Relaxed surfaces of Ag2FeSnSe4 (Pmn21)

Miller indices refer to the conventional cell with roughly a = 8.2 Å, b = 7.2 Å, c = 6.9 Å. A slab's termination, or an adsorbate's site, needn't be the most stable one. Unless it was free, the lattice is the bulk crystal's, which may come from another functional.

A (010) slab (8 Ag, 4 Fe, 16 Se and 4 Sn atoms), relaxed in r2SCAN+rVV10:
32
Lattice="6.9245 0 0 0 8.1572 0 0 0 26.6454" pbc="T T F"
Se 4.221 2.006 7.04
Se 4.221 6.151 7.04
Ag 6.567 1.881 7.976
Ag 6.567 6.276 7.976
Fe 3.786 0 8.351
Sn 3.573 4.079 8.434
Se 1.306 0 8.627
Se 0.983 4.079 8.577
Se 4.529 0 10.652
Fe 0.16 4.079 10.838
Se 4.653 4.079 10.776
Sn 0.172 0 10.941
Ag 3.489 2.032 11.972
Ag 3.489 6.125 11.972
Se 0.89 2.16 12.161
Se 0.89 5.997 12.161
Se 4.358 1.918 14.484
Se 4.358 6.239 14.484
Ag 0.034 2.046 14.676
Ag 0.034 6.111 14.676
Sn 3.645 4.079 15.705
Fe 3.633 0 15.81
Se 1.201 0 15.87
Se 1.078 4.079 15.993
Se 4.78 4.079 18.019
Se 4.455 0 18.071
Sn 0.121 0 18.213
Fe 0.336 4.079 18.294
Ag 3.116 2.199 18.671
Ag 3.116 5.958 18.671
Se 0.769 2.072 19.605
Se 0.769 6.085 19.605

A (210) slab (16 Ag, 8 Fe, 32 Se and 8 Sn atoms, net moment 2.3 μB), relaxed in r2SCAN+rVV10:
64
Lattice="6.9245 0 0 0 16.7629 0 0 0 26.3999" pbc="T T F"
Sn 3.741 -0.001 6.94
Se 0.818 4.153 7.039
Se 1.085 8.245 7.186
Se 0.753 12.534 7.29
Se 1.137 16.496 7.431
Se 4.458 6.163 7.92
Fe 3.277 8.24 8.135
Ag 3.084 12.772 8.178
Ag 3.018 3.847 8.27
Sn 0.099 6.183 8.324
Se 4.764 14.701 8.332
Ag 0.296 2.029 8.435
Fe 0.249 14.513 8.378
Ag 0.074 10.339 8.469
Se 4.32 10.369 8.524
Se 4.541 1.872 8.791
Ag 3.427 6.098 10.341
Ag 3.53 14.468 10.624
Se 0.819 6.081 10.818
Se 0.9 14.323 10.771
Se 1.227 1.715 10.924
Fe 3.643 1.771 10.965
Se 0.951 10.074 10.976
Sn 3.537 10.164 10.965
Ag 6.882 3.808 11.896
Se 4.269 3.949 11.887
Se 4.569 8.002 11.902
Fe 0.08 8.089 11.967
Sn 0.108 16.432 12.012
Se 4.44 16.536 12.037
Ag 6.892 12.242 12.111
Se 4.278 12.345 12.128
Se 0.816 7.945 14.272
Ag 3.43 8.048 14.289
Se 0.978 3.754 14.363
Sn 3.57 3.858 14.388
Fe 3.542 12.201 14.433
Se 1.107 12.288 14.498
Se 0.807 16.341 14.513
Ag 3.42 16.481 14.504
Fe 0.181 1.756 15.435
Sn 0.075 10.126 15.435
Se 4.413 10.216 15.424
Se 4.689 1.812 15.476
Se 4.363 5.967 15.629
Se 4.281 14.209 15.582
Ag 0.068 5.822 15.775
Ag 6.889 14.192 16.059
Se 1.078 1.655 17.609
Se 0.857 9.921 17.876
Ag 3.537 9.951 17.931
Ag 3.758 1.498 17.965
Fe 3.712 5.777 18.022
Se 1.302 5.589 18.068
Sn 3.561 14.107 18.076
Ag 6.48 16.443 18.13
Ag 6.547 7.518 18.221
Fe 6.739 12.05 18.265
Se 0.996 14.126 18.48
Se 4.599 3.794 18.969
Se 4.216 7.756 19.11
Se 4.548 12.045 19.214
Se 4.28 16.137 19.361
Sn 0.278 3.528 19.46

A (012) slab (16 Ag, 8 Fe, 32 Se and 8 Sn atoms, net moment 0.1 μB), relaxed in r2SCAN+rVV10 with the first 22 atoms held:
64
Lattice="8.1572 0 0 0 16.1989 0 0 0 26.9199" pbc="T T F"
Se 4.079 15.188 11.799
Sn 0 1.37 11.941
Se 0 15.007 11.922
Fe 4.079 1.38 11.999
Ag 2.06 10.585 12.34
Ag 6.097 10.585 12.34
Se 0 8.97 12.689
Se 4.079 8.991 12.907
Se 2.112 2.218 13.165
Se 6.045 2.218 13.165
Ag 2.019 4.853 13.46
Ag 6.138 4.853 13.46
Fe 0 13.918 14.098
Sn 4.079 13.97 14.068
Se 1.967 12.486 14.19
Se 6.191 12.486 14.19
Se 4.079 5.609 14.929
Se 0 5.427 15.052
Sn 0 7.99 15.071
Fe 4.079 8 15.129
Ag 2.06 1.006 15.47
Ag 6.097 1.006 15.47
Sn 4.04 0.799 7.279
Se 6.106 15.313 7.707
Se 2.027 15.272 7.752
Sn 7.848 11.227 8.366
Fe 8.147 0.046 8.456
Se 7.628 8.522 8.684
Se 4.336 8.646 8.763
Ag 1.885 8.863 8.919
Se 0.013 2.255 9.512
Se 4.051 2.041 9.699
Fe 3.946 10.802 9.802
Ag 2.182 3.725 10.019
Ag 5.969 3.661 9.981
Se 1.822 11.837 10.052
Se 5.979 11.972 10.154
Ag 1.993 14.528 10.216
Ag 6.199 14.654 10.182
Fe 8.138 7.516 10.785
Sn 4.148 7.33 10.96
Se 6.311 5.912 11.084
Se 1.906 6.002 11.067
Se 8.152 15.541 15.866
Se 4.074 15.596 16.036
Se 2.111 8.929 16.232
Se 6.048 8.928 16.243
Ag 1.944 11.68 16.667
Ag 6.236 11.719 16.691
Se 6.185 3.116 17.121
Fe 0.097 4.438 17.296
Sn 3.937 4.449 17.253
Se 1.946 2.852 17.407
Ag 2.078 7.121 18.046
Ag 6.105 7.077 18.026
Se 4.074 12.127 18.043
Sn 0.107 14.394 18.237
Fe 4.077 14.408 18.24
Se 0.029 11.881 18.35
Ag 5.988 1.044 18.446
Se 0.017 5.935 19.02
Se 4.084 5.986 19.219
Se 2.179 15.405 19.304
Se 6.093 15.051 19.551

A (110) slab (16 Ag, 8 Fe, 32 Se and 8 Sn atoms), relaxed in r2SCAN+rVV10 with the first 28 atoms held:
64
Lattice="6.9245 0 0 0 21.9229 0 0 0 24.3686" pbc="T T F"
Se 0.982 1.285 10.048
Se 0.982 12.246 10.048
Ag 6.901 3.693 10.448
Se 4.299 3.806 10.401
Ag 6.901 14.655 10.448
Se 4.299 14.767 10.401
Ag 3.439 8.478 11.223
Ag 3.439 19.44 11.223
Se 0.836 8.443 11.34
Se 0.836 19.405 11.34
Fe 0.14 10.745 11.72
Se 4.632 10.781 11.679
Fe 0.14 21.707 11.72
Se 4.632 21.743 11.679
Fe 3.603 4.43 12.649
Fe 3.603 15.392 12.649
Se 1.17 4.394 12.689
Se 1.17 15.356 12.689
Se 4.299 6.733 13.028
Se 4.299 17.694 13.028
Ag 6.901 6.698 13.145
Ag 6.901 17.659 13.145
Ag 3.439 0.521 13.92
Ag 3.439 11.483 13.92
Se 0.836 0.409 13.968
Se 0.836 11.37 13.968
Se 4.444 2.93 14.321
Se 4.444 13.891 14.321
Se 1.106 9.055 7.137
Se 1.106 20.016 7.137
Se 4.242 0.788 7.57
Se 4.242 11.749 7.57
Fe 3.264 9.619 8.04
Fe 3.264 20.581 8.04
Ag 6.617 0.001 8.149
Ag 6.617 10.963 8.149
Se 0.583 5.223 8.378
Se 0.583 16.184 8.378
Se 4.431 7.688 8.814
Se 4.431 18.649 8.814
Sn 0.105 7.596 8.998
Sn 0.105 18.558 8.998
Ag 2.948 5.597 9.139
Ag 2.948 16.558 9.139
Sn 3.546 1.387 9.968
Sn 3.546 12.348 9.968
Sn 0.084 2.828 14.401
Sn 0.084 13.789 14.401
Ag 6.411 9.579 15.229
Ag 6.411 20.541 15.229
Sn 3.567 7.579 15.371
Sn 3.567 18.541 15.371
Se 0.968 7.488 15.554
Se 0.968 18.45 15.554
Se 4.045 9.953 15.99
Se 4.045 20.915 15.99
Ag 3.155 4.213 16.22
Ag 3.155 15.175 16.22
Fe 6.727 5.556 16.329
Fe 6.727 16.518 16.329
Se 0.78 3.427 16.798
Se 0.78 14.388 16.798
Se 4.568 6.121 17.232
Se 4.568 17.083 17.232

A (012) slab (16 Ag, 8 Fe, 32 Se and 8 Sn atoms, net moment 0.7 μB), relaxed in r2SCAN+rVV10 with the first 24 atoms held:
64
Lattice="8.1572 0 0 0 16.1989 0 0 0 26.3115" pbc="T T F"
Se 4.079 1.949 11.191
Se 0 1.768 11.313
Sn 0 4.33 11.332
Fe 4.079 4.34 11.39
Ag 2.06 13.545 11.732
Ag 6.097 13.545 11.732
Se 0 11.93 12.081
Se 4.079 11.951 12.298
Se 2.112 5.178 12.556
Se 6.045 5.178 12.556
Ag 2.019 7.813 12.852
Ag 6.138 7.813 12.852
Fe 0 0.679 13.489
Sn 4.079 0.731 13.46
Se 1.967 15.446 13.582
Se 6.191 15.446 13.582
Se 4.079 8.569 14.321
Se 0 8.387 14.443
Sn 0 10.95 14.462
Fe 4.079 10.96 14.52
Ag 2.06 3.966 14.862
Ag 6.097 3.966 14.862
Se 0 2.351 15.21
Se 4.079 2.371 15.428
Sn 4.079 3.782 6.686
Se 2.043 2.076 7.138
Se 6.114 2.076 7.138
Sn 0 14.049 7.796
Fe 0 3.028 7.854
Se 4.079 11.648 8.041
Se 0 11.423 8.251
Se 0 5.24 8.913
Se 4.079 5.032 9.101
Fe 4.079 13.743 9.131
Ag 2.176 6.681 9.373
Ag 5.981 6.681 9.373
Se 1.993 14.835 9.486
Se 6.164 14.835 9.486
Ag 1.971 1.313 9.591
Ag 6.186 1.313 9.591
Sn 4.079 10.447 10.22
Fe 0 10.381 10.252
Se 1.968 8.936 10.495
Se 6.189 8.936 10.495
Se 2.108 11.869 15.636
Se 6.049 11.869 15.636
Ag 1.907 14.617 16.042
Ag 6.25 14.617 16.042
Se 1.958 6.06 16.579
Se 6.199 6.06 16.579
Fe 0 7.531 16.738
Sn 4.079 7.557 16.683
Se 4.079 15.059 17.381
Sn 0 1.098 17.55
Ag 1.993 10.086 17.476
Ag 6.165 10.086 17.476
Fe 4.079 1.121 17.604
Se 0 14.803 17.747
Ag 2.36 3.981 17.856
Ag 5.797 3.981 17.856
Se 0 8.893 18.562
Se 4.079 9.047 18.667
Se 2.109 1.789 18.949
Se 6.048 1.789 18.949

A (100) slab (16 Ag, 8 Fe, 32 Se and 8 Sn atoms, net moment 1.6 μB), relaxed in r2SCAN+rVV10:
64
Lattice="6.9245 0 0 0 14.6443 0 0 0 30.8597" pbc="T T F"
Se 4.369 12.897 7.315
Se 1.076 1.121 7.39
Ag 6.603 13.755 8.106
Ag 3.403 0.376 8.288
Se 4.608 2.672 8.902
Sn 0.183 9.354 9.067
Se 1.203 4.852 9.175
Se 1.171 11.854 9.236
Sn 0.247 2.483 9.317
Se 4.452 9.765 9.285
Fe 3.583 11.955 9.28
Fe 3.386 4.386 10.039
Ag 3.51 1.46 11.024
Ag 0.014 13.312 11.094
Se 4.281 13.44 11.18
Ag 0.107 5.955 11.288
Ag 3.34 8.637 11.334
Se 4.365 6.107 11.378
Se 0.881 1.211 11.478
Se 0.767 8.502 11.595
Se 4.602 2.437 13.286
Se 0.913 12.077 13.305
Sn 3.507 12.174 13.302
Fe 0.114 2.453 13.405
Sn 3.555 4.787 13.444
Fe 0.085 9.827 13.435
Se 4.589 9.845 13.377
Se 0.973 4.686 13.457
Se 0.823 1.187 15.346
Ag 3.443 1.279 15.36
Se 0.795 8.568 15.4
Ag 3.412 8.673 15.416
Ag 6.874 13.294 15.444
Ag 6.905 6.043 15.5
Se 4.285 6.135 15.514
Se 4.257 13.399 15.46
Sn 0.093 2.535 17.415
Se 4.435 2.636 17.403
Fe 3.547 12.139 17.424
Fe 3.576 4.87 17.454
Se 1.127 12.122 17.483
Se 1.139 4.886 17.573
Sn 0.045 9.792 17.557
Se 4.376 9.889 17.554
Se 4.229 13.464 19.265
Se 4.344 6.111 19.382
Se 0.903 1.215 19.482
Ag 6.802 13.329 19.525
Ag 3.569 1.367 19.572
Se 0.819 8.527 19.68
Ag 0.048 5.862 19.835
Ag 3.476 8.654 19.765
Fe 6.848 2.936 20.82
Sn 3.71 4.839 21.542
Fe 0.121 10.012 21.58
Se 4.633 10.113 21.624
Se 0.99 12.202 21.574
Se 4.665 2.47 21.685
Sn 3.645 12.613 21.792
Se 1.146 4.65 21.958
Ag 6.865 6.947 22.572
Ag 3.141 8.212 22.754
Se 4.538 6.201 23.469
Se 0.906 9.07 23.545

A (011) slab (24 Ag, 12 Fe, 48 Se and 12 Sn atoms), relaxed in r2SCAN+rVV10 with the first 42 atoms held:
96
Lattice="8.1572 0 0 0 20.1557 0 0 0 29.4932" pbc="T T F"
Ag 2.019 6.288 12.231
Ag 6.138 6.288 12.231
Ag 2.019 16.366 12.231
Ag 6.138 16.366 12.231
Se 0 0.362 12.777
Se 0 10.44 12.777
Ag 2.06 2.006 12.947
Ag 6.097 2.006 12.947
Ag 2.06 12.084 12.947
Ag 6.097 12.084 12.947
Se 4.079 0.314 12.99
Se 4.079 10.392 12.99
Se 0 6.339 13.922
Se 4.079 6.549 13.862
Se 0 16.417 13.922
Se 4.079 16.627 13.862
Sn 0 8.769 14.736
Sn 0 18.846 14.736
Fe 4.079 8.76 14.795
Fe 4.079 18.838 14.795
Se 1.967 3.238 15.296
Se 6.191 3.238 15.296
Se 1.967 13.316 15.296
Se 6.191 13.316 15.296
Sn 4.079 4.686 15.641
Sn 4.079 14.764 15.641
Fe 0 4.628 15.653
Fe 0 14.706 15.653
Se 2.112 9.194 16.163
Se 6.045 9.194 16.163
Se 2.112 19.272 16.163
Se 6.045 19.272 16.163
Ag 2.019 1.53 17.262
Ag 6.138 1.53 17.262
Ag 2.019 11.608 17.262
Ag 6.138 11.608 17.262
Se 0 5.682 17.808
Se 0 15.76 17.808
Ag 2.06 7.326 17.978
Ag 6.097 7.326 17.978
Ag 2.06 17.404 17.978
Ag 6.097 17.404 17.978
Se 3.973 4.485 7.583
Se 3.973 14.563 7.583
Se 8.083 5.304 7.924
Se 8.083 15.382 7.924
Ag 2.01 1.149 8.694
Ag 2.389 6.074 8.716
Ag 5.593 6.066 8.668
Ag 2.01 11.227 8.694
Ag 5.593 16.144 8.668
Ag 2.389 16.152 8.716
Se 4.444 1.104 8.808
Se 7.734 1.141 8.779
Se 4.444 11.182 8.808
Se 7.734 11.219 8.779
Fe 3.986 3.361 9.63
Fe 3.986 13.438 9.63
Sn 7.997 3.552 9.692
Sn 7.997 13.629 9.692
Se 6.292 7.991 10.26
Se 1.986 8.088 10.272
Se 6.292 18.068 10.26
Se 1.986 18.166 10.272
Fe 0.021 9.553 10.535
Fe 0.021 19.631 10.535
Sn 4.185 9.408 10.651
Sn 4.185 19.485 10.651
Se 2.05 3.831 11.103
Se 2.05 13.909 11.103
Se 5.856 3.871 11.162
Se 5.856 13.949 11.162
Se 4.073 5.608 18.025
Se 4.073 15.686 18.025
Se 4.065 1.723 18.839
Se 4.065 11.801 18.839
Se 0.01 1.594 18.866
Se 0.01 11.672 18.866
Fe 4.109 3.888 19.763
Sn 0.137 3.984 19.786
Fe 4.109 13.966 19.763
Sn 0.137 14.062 19.786
Fe 0.159 9.579 20.057
Fe 0.159 19.657 20.057
Se 6.052 8.827 20.274
Se 6.052 18.905 20.274
Se 2.145 8.387 20.426
Se 2.145 18.465 20.426
Ag 5.896 6.43 20.801
Ag 5.896 16.508 20.801
Sn 3.883 0.205 21.106
Sn 3.883 10.283 21.106
Se 6.113 4.008 21.233
Se 2.231 4.315 21.184
Se 6.113 14.085 21.233
Se 2.231 14.392 21.184

A (212) slab (24 Ag, 12 Fe, 48 Se and 12 Sn atoms, net moment 0.2 μB), relaxed in r2SCAN+rVV10 with the first 54 atoms held:
96
Lattice="10.6999 0 0 4.4812 15.5667 0 0 0 31.6646" pbc="T T F"
Ag 3.826 6.105 12.049
Ag 11.385 13.898 12.024
Sn 5.29 2.318 12.166
Fe 12.85 10.057 12.189
Se 8.549 6.007 12.647
Se 5.55 13.759 12.735
Se 6.955 9.995 12.849
Ag 1.554 0.795 12.912
Se 9.943 2.058 12.946
Ag 9.176 8.569 12.938
Sn 10.64 4.523 12.961
Fe 7.5 12.326 13.007
Se 6.419 0.449 13.549
Se 3.199 8.264 13.46
Se 12.305 11.953 13.555
Se 4.593 4.226 13.728
Ag 6.904 5.219 14.507
Ag 3.826 12.994 14.532
Sn 5.29 9.206 14.649
Fe 8.369 1.378 14.672
Se 8.549 12.895 15.13
Se 11.769 5.08 15.218
Se 2.474 1.316 15.332
Ag 12.254 7.683 15.396
Se 9.943 8.946 15.429
Sn 10.64 11.411 15.444
Ag 9.176 15.458 15.421
Fe 3.019 3.647 15.49
Se 13.899 15.152 15.943
Se 7.824 3.274 16.038
Se 6.419 7.337 16.032
Se 4.593 11.114 16.211
Ag 10.045 4.315 17.015
Ag 6.904 12.108 16.99
Sn 0.809 0.527 17.132
Fe 8.369 8.266 17.155
Se 4.067 4.217 17.613
Se 11.769 11.968 17.701
Se 2.474 8.205 17.815
Se 5.462 0.268 17.912
Sn 6.159 2.733 17.927
Ag 4.695 6.779 17.904
Ag 12.254 14.572 17.879
Fe 13.718 10.536 17.974
Se 9.417 6.474 18.426
Se 7.824 10.162 18.521
Se 6.419 14.225 18.515
Se 10.812 2.435 18.694
Ag 2.423 3.429 19.473
Ag 10.045 11.203 19.498
Sn 11.509 7.416 19.615
Fe 8.369 15.155 19.639
Se 4.067 11.105 20.096
Se 7.287 3.29 20.184
Sn 8.878 3.204 7.947
Se 8.884 5.79 8.561
Se 11.055 1.979 8.754
Sn 11.009 11.915 9.898
Se 12.953 14.587 10.131
Ag 10.45 6.994 10.188
Sn 4.621 13.433 10.162
Se 6.833 3.139 10.269
Se 5.59 6.805 10.277
Ag 9.033 1.61 10.449
Se 3.397 10.985 10.408
Fe 1.721 2.871 10.454
Fe 7.465 5.491 10.459
Se 3.336 1.191 10.995
Ag 5.157 9.204 10.997
Se 1.551 5.182 11.064
Se 10.866 9.361 11.112
Se 8.933 12.961 11.255
Sn 6.14 9.599 20.35
Se 13.039 15.02 20.321
Fe 9.136 1.665 20.358
Se 5.574 7.079 20.354
Ag 4.645 13.903 20.464
Ag 8.079 5.989 20.678
Se 9.477 13.44 20.737
Se 3.268 1.429 21.012
Se 1.902 5.533 20.978
Se 10.938 9.352 21.189
Ag 4.923 3.4 21.406
Ag 2.939 9.466 21.781
Ag 7.235 13.31 21.811
Fe 3.897 6.5 22.074
Ag 10.362 4.928 22.194
Fe 8.92 8.399 22.217
Se 10.041 2.346 22.416
Se 7.334 10.25 22.547
Se 5.192 14.157 23
Sn 1.533 1.024 23.066
Se 8.521 6.365 23.216
Se 4.722 4.92 23.417
Ag 5.442 8.815 23.394
Se 3.176 7.878 23.787

A (011) slab (24 Ag, 12 Fe, 48 Se and 12 Sn atoms), relaxed in r2SCAN+rVV10 with the first 42 atoms held:
96
Lattice="8.1572 0 0 0 20.1557 0 0 0 28.9475" pbc="T T F"
Ag 2.019 1.53 11.685
Ag 6.138 1.53 11.685
Ag 2.019 11.608 11.685
Ag 6.138 11.608 11.685
Se 0 5.682 12.231
Se 0 15.76 12.231
Se 4.079 5.634 12.444
Ag 2.06 7.326 12.401
Ag 6.097 7.326 12.401
Se 4.079 15.712 12.444
Ag 2.06 17.404 12.401
Ag 6.097 17.404 12.401
Se 4.079 1.791 13.317
Se 4.079 11.869 13.317
Se 0 1.581 13.377
Se 0 11.659 13.377
Sn 0 4.011 14.19
Fe 4.079 4.002 14.249
Sn 0 14.089 14.19
Fe 4.079 14.08 14.249
Se 1.967 8.558 14.75
Se 6.191 8.558 14.75
Se 1.967 18.636 14.75
Se 6.191 18.636 14.75
Fe 0 9.948 15.107
Sn 4.079 10.006 15.095
Fe 0 20.026 15.107
Sn 4.079 20.084 15.095
Se 2.112 4.436 15.617
Se 6.045 4.436 15.617
Se 2.112 14.514 15.617
Se 6.045 14.514 15.617
Ag 2.019 6.85 16.716
Ag 6.138 6.85 16.716
Ag 2.019 16.928 16.716
Ag 6.138 16.928 16.716
Se 0 0.925 17.262
Se 0 11.002 17.262
Ag 2.06 2.568 17.432
Ag 6.097 2.568 17.432
Ag 2.06 12.646 17.432
Ag 6.097 12.646 17.432
Se 4.079 9.869 7.102
Se 4.079 19.947 7.102
Se 0 0.491 7.393
Se 0 10.569 7.393
Ag 2.415 1.325 8.196
Ag 5.742 1.325 8.196
Se 4.079 6.522 8.224
Ag 2.415 11.403 8.196
Ag 5.742 11.403 8.196
Se 4.079 16.6 8.224
Se 0 6.375 8.261
Se 0 16.453 8.261
Sn 0 8.746 9.097
Fe 4.079 8.705 9.124
Sn 0 18.823 9.097
Fe 4.079 18.783 9.124
Se 1.952 3.322 9.76
Se 6.205 3.322 9.76
Se 1.952 13.4 9.76
Se 6.205 13.4 9.76
Fe 0 4.797 10.002
Sn 4.079 4.792 10.031
Fe 0 14.875 10.002
Sn 4.079 14.87 10.031
Se 2.115 9.163 10.59
Se 6.043 9.163 10.59
Se 2.115 19.241 10.59
Se 6.043 19.241 10.59
Se 4.079 0.864 17.491
Se 4.079 10.942 17.491
Se 0 6.939 18.314
Se 4.079 7.038 18.282
Se 0 17.016 18.314
Se 4.079 17.116 18.282
Fe 4.079 9.22 19.238
Fe 4.079 19.298 19.238
Sn 0 9.314 19.288
Sn 0 19.392 19.288
Fe 0 4.904 19.542
Fe 0 14.982 19.542
Se 2.179 4.032 19.776
Se 5.978 4.032 19.776
Se 2.179 14.109 19.776
Se 5.978 14.109 19.776
Ag 2.498 1.643 20.295
Ag 5.659 1.643 20.295
Ag 2.498 11.721 20.295
Ag 5.659 11.721 20.295
Sn 4.079 5.778 20.616
Sn 4.079 15.856 20.616
Se 2.149 9.314 20.766
Se 6.008 9.314 20.766
Se 2.149 19.392 20.766
Se 6.008 19.392 20.766

A (001) slab (16 Ag, 8 Fe, 32 Se and 8 Sn atoms), relaxed in r2SCAN+rVV10 with the first 32 atoms held:
64
Lattice="8.1572 0 0 0 14.6443 0 0 0 25.9802" pbc="T T F"
Ag 2.06 6.012 10.662
Ag 6.097 6.012 10.662
Ag 2.06 13.335 10.662
Ag 6.097 13.335 10.662
Fe 0 2.455 10.826
Sn 4.079 2.489 10.778
Fe 0 9.777 10.826
Sn 4.079 9.811 10.778
Se 1.967 1.199 11.522
Se 6.191 1.199 11.522
Se 1.967 8.522 11.522
Se 6.191 8.522 11.522
Se 0 4.702 11.668
Se 0 12.024 11.668
Se 4.079 4.813 11.856
Se 4.079 12.135 11.856
Ag 2.019 1.31 14.125
Ag 6.138 1.31 14.125
Ag 2.019 8.632 14.125
Ag 6.138 8.632 14.125
Sn 0 4.833 14.24
Sn 0 12.155 14.24
Fe 4.079 4.867 14.288
Fe 4.079 12.189 14.288
Se 2.112 6.123 14.984
Se 6.045 6.123 14.984
Se 2.112 13.445 14.984
Se 6.045 13.445 14.984
Se 4.079 2.62 15.13
Se 4.079 9.943 15.13
Se 0 2.509 15.318
Se 0 9.831 15.318
Sn 0 4.389 6.658
Sn 0 11.712 6.658
Se 1.998 5.583 8
Se 6.159 5.583 8
Se 1.998 12.905 8
Se 6.159 12.905 8
Fe 4.079 4.498 8.119
Fe 4.079 11.82 8.119
Se 4.079 2.15 8.171
Se 4.079 9.472 8.171
Ag 1.869 0.731 8.291
Ag 6.289 0.731 8.291
Ag 1.869 8.053 8.291
Ag 6.289 8.053 8.291
Se 0 2.425 8.415
Se 0 9.747 8.415
Sn 4.079 2.562 17.748
Ag 2.133 5.994 17.669
Ag 6.024 5.994 17.669
Sn 4.079 9.884 17.748
Ag 2.133 13.316 17.669
Ag 6.024 13.316 17.669
Fe 0 2.552 17.787
Fe 0 9.874 17.787
Se 1.96 1.261 18.426
Se 6.197 1.261 18.426
Se 1.96 8.583 18.426
Se 6.197 8.583 18.426
Se 0 4.73 18.471
Se 0 12.052 18.471
Se 4.079 4.814 18.878
Se 4.079 12.136 18.878

A (111) slab (24 Ag, 12 Fe, 48 Se and 12 Sn atoms), relaxed in r2SCAN+rVV10 with the first 42 atoms held:
96
Lattice="10.6999 0 0 -1.7375 18.0534 0 0 0 28.1759" pbc="T T F"
Sn 5.29 7.917 11.482
Sn -0.928 16.944 11.482
Ag 1.554 6.248 11.781
Ag 6.035 15.275 11.781
Se 9.943 7.453 12.16
Se 3.724 16.48 12.16
Se 6.419 5.74 12.297
Se 0.2 14.767 12.297
Ag 10.045 2.564 12.412
Ag 3.826 11.591 12.412
Sn 6.159 0.792 12.853
Sn -0.059 9.819 12.853
Se 4.067 2.306 12.959
Se 8.549 11.332 12.959
Se 0.112 0.296 13.508
Se 4.593 9.322 13.508
Fe 8.369 6.325 13.633
Fe 2.15 15.351 13.633
Ag 4.695 4.689 13.943
Ag 9.176 13.716 13.943
Se 2.474 6.084 14.251
Se 6.955 15.11 14.251
Se 9.417 4.252 14.362
Se 3.199 13.278 14.362
Ag 2.423 1.036 14.531
Ag 6.904 10.063 14.531
Fe 3.019 8.281 15.044
Fe 7.5 17.308 15.044
Se 7.287 0.707 15.176
Se 1.069 9.734 15.176
Se 7.824 7.772 15.468
Se 1.605 16.799 15.468
Sn 0.809 4.83 15.764
Sn 5.29 13.857 15.764
Ag 7.773 3.161 16.063
Ag 1.554 12.188 16.063
Se 5.462 4.366 16.443
Se -0.757 13.392 16.443
Se 1.938 2.653 16.579
Se 6.419 11.68 16.579
Ag -0.655 8.504 16.694
Ag 3.826 17.531 16.694
Sn 6.505 2.316 7.594
Sn 0.287 11.342 7.594
Se 9.435 1.647 7.962
Se 3.216 10.674 7.962
Se 0.225 8.769 8.297
Se 4.707 17.796 8.297
Sn -0.215 3.916 8.688
Se 8.441 5.397 8.716
Sn 4.266 12.942 8.688
Se 2.222 14.424 8.716
Se 4.405 3.316 9.092
Se 8.886 12.343 9.092
Fe 8.36 0.251 9.545
Fe 2.141 9.278 9.545
Ag 8.934 7.773 9.716
Ag 2.715 16.799 9.716
Se 2.269 0.209 9.828
Se 6.75 9.236 9.828
Ag 6.661 4.125 10.127
Se 3.281 7.215 10.069
Ag 0.442 13.152 10.127
Se 7.762 16.242 10.069
Fe 3.071 2.294 10.717
Fe 7.552 11.321 10.717
Se 1.141 3.744 10.976
Se 5.623 12.771 10.976
Se 7.794 1.913 11.24
Se 1.575 10.939 11.24
Sn 6.06 6.776 17.051
Sn -0.158 15.803 17.051
Se 3.965 8.266 17.311
Se 8.446 17.293 17.311
Ag 10.451 2.033 17.657
Ag 4.232 11.06 17.657
Se 0.125 6.219 17.798
Se 4.606 15.246 17.798
Fe 3.848 3.301 18.02
Fe 8.329 12.327 18.02
Fe 8.893 4.824 18.363
Fe 2.675 13.851 18.363
Se 5.136 1.439 18.484
Ag 2.785 6.27 18.473
Se 9.617 10.466 18.484
Ag 7.267 15.297 18.473
Se 8.309 2.631 18.711
Se 2.09 11.658 18.711
Ag 8.038 8.709 19.023
Ag 1.819 17.736 19.023
Se 7.245 6.378 19.38
Se 1.026 15.405 19.38
Ag 5.105 5.21 19.914
Ag -1.114 14.237 19.914
Se 2.871 4.195 19.977
Se 7.353 13.222 19.977

A (101) slab (16 Ag, 8 Fe, 32 Se and 8 Sn atoms), relaxed in r2SCAN+rVV10 with the first 24 atoms held:
64
Lattice="10.6999 0 0 0 14.6443 0 0 0 24.9579" pbc="T T F"
Ag 9.176 1.31 11.084
Ag 3.826 6.012 11.084
Ag 9.176 8.632 11.084
Ag 3.826 13.335 11.084
Se 3.199 1.199 11.68
Se 8.549 6.123 11.68
Se 3.199 8.522 11.68
Se 8.549 13.445 11.68
Sn 5.29 2.489 12.479
Sn 10.64 4.833 12.479
Sn 5.29 9.811 12.479
Sn 10.64 12.155 12.479
Se 9.943 2.509 13.301
Se 4.593 4.813 13.301
Se 9.943 9.831 13.301
Se 4.593 12.135 13.301
Ag 1.554 1.31 13.697
Ag 6.904 6.012 13.697
Ag 1.554 8.632 13.697
Ag 6.904 13.335 13.697
Se 6.419 1.199 14.413
Se 1.069 6.123 14.413
Se 6.419 8.522 14.413
Se 1.069 13.445 14.413
Se 3.413 2.817 7.773
Se 3.413 10.139 7.773
Se 8.841 4.31 7.972
Se 8.841 11.632 7.972
Sn 3.327 5.454 8.057
Sn 3.327 12.776 8.057
Ag 10.402 6.014 8.94
Ag 10.402 13.336 8.94
Ag 5.143 1.399 8.988
Ag 5.143 8.721 8.988
Se 5.629 6.159 9.143
Se 5.629 13.481 9.143
Se 0.291 1.135 9.238
Se 0.291 8.457 9.238
Fe 2.144 2.366 9.75
Fe 7.598 4.844 9.778
Fe 2.144 9.688 9.75
Fe 7.598 12.166 9.778
Se 6.935 2.607 10.508
Se 1.583 4.638 10.486
Se 6.935 9.929 10.508
Se 1.583 11.96 10.486
Fe 8.291 2.614 15.118
Fe 8.291 9.936 15.118
Fe 3.01 4.763 15.193
Fe 3.01 12.085 15.193
Ag 4.156 0.709 15.625
Ag 4.156 8.031 15.625
Se 2.28 2.609 15.9
Se 7.648 4.692 15.927
Ag 9.687 6.182 15.907
Se 2.28 9.931 15.9
Se 7.648 12.014 15.927
Ag 9.687 13.504 15.907
Se 9.257 1.316 16.85
Se 9.257 8.638 16.85
Se 3.518 6.026 16.997
Se 3.518 13.348 16.997
Sn 0.033 3.497 17.112
Sn 0.033 10.819 17.112
